Relaxed surfaces of HgReCl6 (P-31c)

Miller indices refer to the conventional cell with roughly a = 6.5 Å, c = 11.4 Å. A slab's termination, or an adsorbate's site, needn't be the most stable one. Unless it was free, the lattice is the bulk crystal's, which may come from another functional.

A (0001) slab (24 Cl, 4 Hg and 4 Re atoms), relaxed in r2SCAN+rVV10:
32
Lattice="6.5218 0 0 0 11.2651 0 0 0 22.9119" pbc="T T F"
Cl 1.348 1.877 7.245
Cl 4.609 7.51 7.245
Cl 4.221 0.215 7.253
Cl 4.218 3.536 7.251
Cl 0.961 5.847 7.253
Cl 0.958 9.168 7.251
Hg 0.004 0.007 8.618
Re 3.264 1.877 8.627
Hg 3.265 5.639 8.618
Re 0.004 7.509 8.627
Cl 2.295 0.22 9.997
Cl 5.184 1.865 10.002
Cl 2.321 3.544 9.998
Cl 5.556 5.853 9.997
Cl 1.923 7.497 10.002
Cl 5.582 9.176 9.998
Cl 0.952 2.089 12.914
Cl 4.611 3.768 12.91
Cl 0.978 5.413 12.915
Cl 4.213 7.722 12.914
Cl 1.35 9.401 12.91
Cl 4.238 11.045 12.915
Re 0.008 3.756 14.285
Hg 3.269 5.626 14.294
Re 3.269 9.388 14.285
Hg 0.008 11.258 14.294
Cl 5.576 2.097 15.661
Cl 1.925 3.755 15.667
Cl 5.573 5.418 15.659
Cl 2.315 7.729 15.661
Cl 5.185 9.388 15.667
Cl 2.312 11.051 15.659

A (11-26) slab (96 Cl, 16 Hg and 16 Re atoms), relaxed in r2SCAN+rVV10:
128
Lattice="11.2651 0 0 0 22.5907 0 0 0 30.8844" pbc="T T F"
Cl 5.236 1.241 7.018
Cl 1.892 1.076 7.432
Cl 3.618 3.664 8.624
Cl 7.627 4.391 8.728
Cl 10.957 4.501 8.728
Cl 6.084 15.207 8.711
Re 3.866 1.241 8.825
Cl 3.951 21.574 9.072
Hg 0.42 2.058 9.236
Cl 9.425 15.028 9.162
Cl 5.63 1.563 10.348
Cl 9.397 2.02 10.338
Cl 7.704 17.663 10.257
Hg 5.446 4.231 10.374
Re 9.255 4.424 10.401
Cl 9.222 6.759 10.412
Cl 3.663 18.327 10.387
Cl 0.346 18.471 10.407
Cl 2.047 6.936 10.531
Cl 5.366 6.923 10.496
Re 7.436 15.251 10.531
Cl 2.343 1.417 10.739
Cl 7.329 12.999 10.837
Hg 10.898 16.019 10.952
Cl 3.722 9.422 11.945
Cl 5.667 15.634 12.028
Hg 5.869 18.31 11.977
Cl 2.104 20.764 12.014
Cl 7.611 4.298 12.052
Cl 10.933 4.406 12.075
Cl 1.894 16.025 12.088
Re 2.053 18.429 12.072
Cl 5.963 20.99 12.068
Cl 9.29 21.029 12.067
Re 3.733 7.071 12.186
Hg 11.247 7.085 12.2
Cl 7.712 9.717 12.195
Cl 11.025 9.769 12.206
Cl 3.746 4.723 12.404
Cl 8.942 15.469 12.453
Cl 7.609 0.916 13.494
Cl 0.334 1.26 13.748
Cl 9.323 12.22 13.651
Cl 3.713 18.361 13.709
Re 7.619 21.158 13.729
Cl 3.663 1.29 13.812
Cl 5.397 7.237 13.838
Hg 5.588 9.934 13.801
Cl 2.021 12.587 13.764
Cl 5.357 12.592 13.807
Cl 0.384 18.482 13.752
Hg 0.125 21.17 13.77
Cl 2.077 7.193 13.86
Re 9.358 9.868 13.873
Cl 7.611 18.812 13.976
Cl 9.413 7.517 14.085
Cl 1.928 3.763 15.225
Cl 3.663 15.072 15.211
Cl 5.894 4.091 15.344
Hg 5.753 1.393 15.415
Cl 9.22 4.155 15.372
Re 3.667 12.722 15.438
Cl 5.963 21.307 15.407
Cl 9.302 21.299 15.383
Re 1.965 1.412 15.453
Cl 7.677 9.979 15.518
Cl 11.004 10.043 15.547
Hg 11.145 12.741 15.475
Cl 7.596 15.426 15.508
Cl 10.935 15.418 15.483
Cl 3.705 10.372 15.666
Cl 1.97 21.653 15.681
Cl 7.485 6.617 16.807
Cl 9.288 17.913 16.915
Re 7.54 4.265 17.018
Cl 3.556 6.942 17.032
Cl 0.276 1.542 17.085
Cl 3.612 1.547 17.127
Hg 0.045 4.201 17.09
Cl 0.235 6.898 17.054
Cl 1.969 12.844 17.079
Cl 5.299 12.874 17.144
Hg 5.508 15.555 17.121
Cl 5.249 18.243 17.139
Cl 7.575 1.913 17.24
Re 9.279 15.568 17.161
Cl 1.92 18.364 17.182
Cl 9.289 13.219 17.397
Cl 7.957 21.254 18.439
Cl 1.887 9.412 18.487
Cl 5.873 4.364 18.685
Cl 9.186 4.417 18.696
Hg 5.65 7.048 18.692
Re 1.899 7.064 18.706
Cl 5.965 9.727 18.816
Cl 9.286 9.836 18.838
Cl 7.608 15.697 18.824
Cl 10.935 15.734 18.822
Re 3.581 18.296 18.819
Cl 3.739 20.7 18.803
Cl 1.91 4.713 18.947
Cl 3.529 15.961 18.877
Hg 11.03 18.415 18.914
Cl 11.232 21.091 18.864
Hg 5.999 20.708 19.94
Cl 9.568 1.135 20.055
Cl 3.289 12.719 20.152
Cl 0.266 7.212 20.396
Cl 3.586 7.198 20.361
Re 9.462 21.473 20.36
Cl 7.676 7.375 20.479
Re 7.642 9.711 20.489
Hg 0.187 9.905 20.517
Cl 0.001 12.573 20.544
Cl 5.288 18.254 20.484
Cl 1.971 18.399 20.504
Cl 7.499 12.114 20.552
Cl 9.196 19.062 20.635
Hg 5.21 12.074 21.654
Cl 7.474 21.696 21.73
Cl 1.68 15.153 21.818
Re 1.766 12.895 22.066
Cl 5.941 9.633 22.163
Cl 9.271 9.744 22.162
Cl 10.815 21.518 22.18
Cl 2.015 10.472 22.268
Cl 3.74 13.06 23.458
Cl 0.396 12.896 23.873

A (10-13) slab (96 Cl, 16 Hg and 16 Re atoms), relaxed in r2SCAN+rVV10:
128
Lattice="13.0168 0 0 -3.2169 20.3429 0 0 0 28.5683" pbc="T T F"
Cl 1.163 2.127 7.335
Cl 7.671 2.127 7.335
Cl 4.752 0.713 8.044
Cl 11.261 0.713 8.044
Cl 1.445 11.989 8.004
Cl 7.954 11.989 8.004
Cl -1.498 10.412 8.381
Cl 5.011 10.412 8.381
Cl -2.148 19.724 9.17
Cl 4.36 19.724 9.17
Re 0.079 1.595 9.252
Re 6.587 1.595 9.252
Hg 3.521 12.484 9.294
Hg 10.03 12.484 9.294
Cl 5.585 3.627 9.45
Cl 12.093 3.627 9.45
Cl 1.242 8.997 9.569
Cl 7.75 8.997 9.569
Re 0.23 11.056 9.853
Re 6.738 11.056 9.853
Cl -0.802 13.241 10.109
Cl 5.706 13.241 10.109
Hg 3.329 0.02 10.213
Hg 9.838 0.02 10.213
Cl 1.026 17.727 10.393
Cl 7.534 17.727 10.393
Cl 1.911 2.299 10.571
Cl 8.419 2.299 10.571
Cl 4.271 6.901 10.802
Cl 10.779 6.901 10.802
Cl 5.505 0.867 11.305
Cl 12.013 0.867 11.305
Cl 1.952 11.768 11.277
Cl 8.46 11.768 11.277
Cl -1.835 16.338 11.376
Cl 4.673 16.338 11.376
Cl 1.404 5.512 11.66
Cl 7.913 5.512 11.66
Cl -0.993 10.304 11.694
Cl 5.516 10.304 11.694
Hg 0.039 7.763 11.786
Hg 6.547 7.763 11.786
Cl 1.119 15.051 12.347
Cl 7.627 15.051 12.347
Re 0.082 17.194 12.464
Re 6.591 17.194 12.464
Cl -0.898 19.296 12.633
Cl 5.61 19.296 12.633
Cl 4.249 4.149 12.675
Cl 10.757 4.149 12.675
Re 3.277 6.265 12.872
Re 9.786 6.265 12.872
Cl 2.272 8.41 13.079
Cl 8.781 8.41 13.079
Cl 1.975 18.004 13.615
Cl 8.483 18.004 13.615
Cl 4.224 13.117 13.667
Cl 10.732 13.117 13.667
Hg 3.34 15.746 13.693
Hg 9.848 15.746 13.693
Cl 0.861 2.174 14
Cl 7.369 2.174 14
Cl 5.178 7.076 14.008
Cl 11.686 7.076 14.008
Cl 1.322 11.684 14.56
Cl 7.83 11.684 14.56
Cl -0.87 16.586 14.568
Cl 5.639 16.586 14.568
Hg 3.159 3.014 14.876
Hg 9.668 3.014 14.876
Cl 2.276 5.643 14.901
Cl 8.784 5.643 14.901
Cl 4.525 0.756 14.953
Cl 11.033 0.756 14.953
Cl 4.227 10.35 15.489
Cl 10.736 10.35 15.489
Re 3.222 12.495 15.696
Re 9.731 12.495 15.696
Cl 2.251 14.611 15.893
Cl 8.759 14.611 15.893
Cl -2.327 19.806 15.936
Cl 4.181 19.806 15.936
Re -0.091 1.566 16.104
Re 6.417 1.566 16.104
Cl 5.381 3.709 16.221
Cl 11.889 3.709 16.221
Hg -0.048 10.997 16.783
Hg 6.461 10.997 16.783
Cl 0.984 8.455 16.875
Cl 7.492 8.455 16.875
Cl -1.413 13.247 16.909
Cl 5.095 13.247 16.909
Cl 1.826 2.422 17.193
Cl 8.335 2.422 17.193
Cl 4.548 6.991 17.292
Cl 11.056 6.991 17.292
Cl 0.994 17.892 17.263
Cl 7.503 17.892 17.263
Cl 2.229 11.859 17.767
Cl 8.737 11.859 17.767
Cl -1.92 16.461 17.998
Cl 4.588 16.461 17.998
Cl 5.474 1.033 18.175
Cl 11.982 1.033 18.175
Hg 3.17 18.74 18.355
Hg 9.678 18.74 18.355
Cl 0.793 5.519 18.46
Cl 7.302 5.519 18.46
Re -0.239 7.704 18.715
Re 6.27 7.704 18.715
Cl -1.251 9.762 18.999
Cl 5.258 9.762 18.999
Cl 0.914 15.133 19.119
Cl 7.423 15.133 19.119
Hg 2.978 6.276 19.275
Hg 9.486 6.276 19.275
Re -0.088 17.165 19.317
Re 6.421 17.165 19.317
Cl -1.078 19.378 19.399
Cl 5.431 19.378 19.399
Cl 1.489 8.348 20.188
Cl 7.997 8.348 20.188
Cl 1.747 18.047 20.524
Cl 8.255 18.047 20.524
Cl 5.054 6.77 20.565
Cl 11.563 6.77 20.565
Cl -1.172 16.632 21.233
Cl 5.337 16.632 21.233

A (2-1-14) slab (72 Cl, 12 Hg and 12 Re atoms), relaxed in r2SCAN+rVV10:
96
Lattice="11.2651 0 0 0 17.2418 0 0 0 29.782" pbc="T T F"
Cl 7.25 1.259 7.033
Cl 4.015 9.88 7.033
Cl 2.483 7.44 8.742
Cl 8.782 16.061 8.742
Cl 5.771 7.809 8.97
Cl 5.494 16.43 8.97
Re 7.269 0.739 9.234
Re 3.996 9.36 9.234
Cl 9.61 7.541 9.584
Cl 1.655 16.162 9.584
Cl 9.243 2.011 9.66
Cl 2.022 10.632 9.66
Cl 5.872 2.425 9.816
Cl 5.393 11.046 9.816
Hg 0.894 8.307 10.369
Hg 10.371 16.928 10.369
Cl 7.706 5.168 11.069
Cl 3.559 13.789 11.069
Hg 5.513 6.677 11.323
Hg 5.753 15.298 11.323
Cl 3.622 4.786 11.42
Cl 11.011 5.145 11.363
Cl 7.643 13.407 11.42
Cl 0.254 13.766 11.363
Cl 7.454 0.051 11.591
Cl 3.811 8.672 11.591
Re 9.285 6.73 11.766
Re 1.98 15.351 11.766
Cl 7.636 8.31 12.185
Cl 3.629 16.931 12.185
Cl 10.964 8.316 12.5
Cl 0.302 16.937 12.5
Cl 5.375 2.693 13.334
Cl 5.89 11.314 13.334
Cl 2.047 2.698 13.446
Cl 9.218 11.319 13.446
Cl 9.449 2.252 13.725
Re 3.724 4.33 13.739
Cl 1.817 10.873 13.725
Re 7.541 12.951 13.739
Hg 11.218 4.305 13.946
Hg 0.047 12.926 13.946
Cl 5.384 5.974 13.962
Cl 9.16 5.998 14.01
Cl 2.105 14.619 14.01
Cl 5.881 14.595 13.962
Cl 2.06 5.946 14.183
Cl 9.205 14.567 14.183
Cl 7.691 0.174 15.594
Cl 3.574 8.795 15.594
Cl 3.528 0.121 15.768
Cl 11.015 0.143 15.815
Hg 5.585 1.817 15.837
Cl 7.737 8.742 15.768
Cl 0.25 8.764 15.815
Hg 5.68 10.438 15.837
Re 9.357 1.788 16.039
Re 1.909 10.408 16.039
Cl 3.816 3.868 16.054
Cl 7.449 12.489 16.054
Cl 7.682 3.421 16.334
Cl 3.584 12.042 16.334
Cl 11.009 3.424 16.445
Cl 0.256 12.044 16.445
Cl 5.934 6.423 17.277
Cl 5.331 15.044 17.277
Cl 9.262 6.427 17.589
Cl 2.003 15.048 17.589
Re 7.613 8.007 18.01
Re 3.652 16.628 18.01
Cl 1.823 6.064 18.188
Cl 9.442 14.685 18.188
Cl 5.376 0.972 18.417
Cl 9.255 1.331 18.358
Cl 5.889 9.593 18.417
Cl 2.01 9.952 18.358
Hg 0.122 8.058 18.454
Hg 11.143 16.679 18.454
Cl 2.072 0.947 18.708
Cl 9.193 9.567 18.708
Hg 4.749 6.417 19.418
Hg 6.516 15.038 19.418
Cl 0.24 3.691 19.963
Cl 11.025 12.312 19.963
Cl 3.611 4.101 20.118
Cl 7.654 12.722 20.118
Cl 7.29 7.193 20.193
Cl 3.975 15.814 20.193
Re 1.638 5.377 20.545
Re 9.628 13.998 20.545
Cl 11.128 6.928 20.808
Cl 0.137 15.549 20.808
Cl 3.152 7.294 21.035
Cl 8.113 15.915 21.035
Cl 1.619 4.857 22.745
Cl 9.646 13.478 22.745
